Relaxed crystal structures

CaZn2O3 (Immm), relaxed in r2SCAN:
{"group": "Immm", "cell": {"a": 3.157, "b": 4.234, "c": 10.327}, "sites": [["Ca", "2a", 0, 0, 0], ["Zn", "4i", 0, 0, 0.3125], ["O", "2c", 0.5, 0.5, 0], ["O", "4j", 0.5, 0, 0.1867]]}

BaCd2O3 (Imm2), relaxed in r2SCANh:
{"group": "Imm2", "cell": {"a": 4.609, "b": 11.546, "c": 3.591}, "sites": [["Ba", "2a", 0, 0, 0], ["Cd", "4d", 0, 0.3128, -0.0043], ["O", "2b", 0, 0.5, 0.0782], ["O", "4d", 0, 0.1912, 0.4944]]}
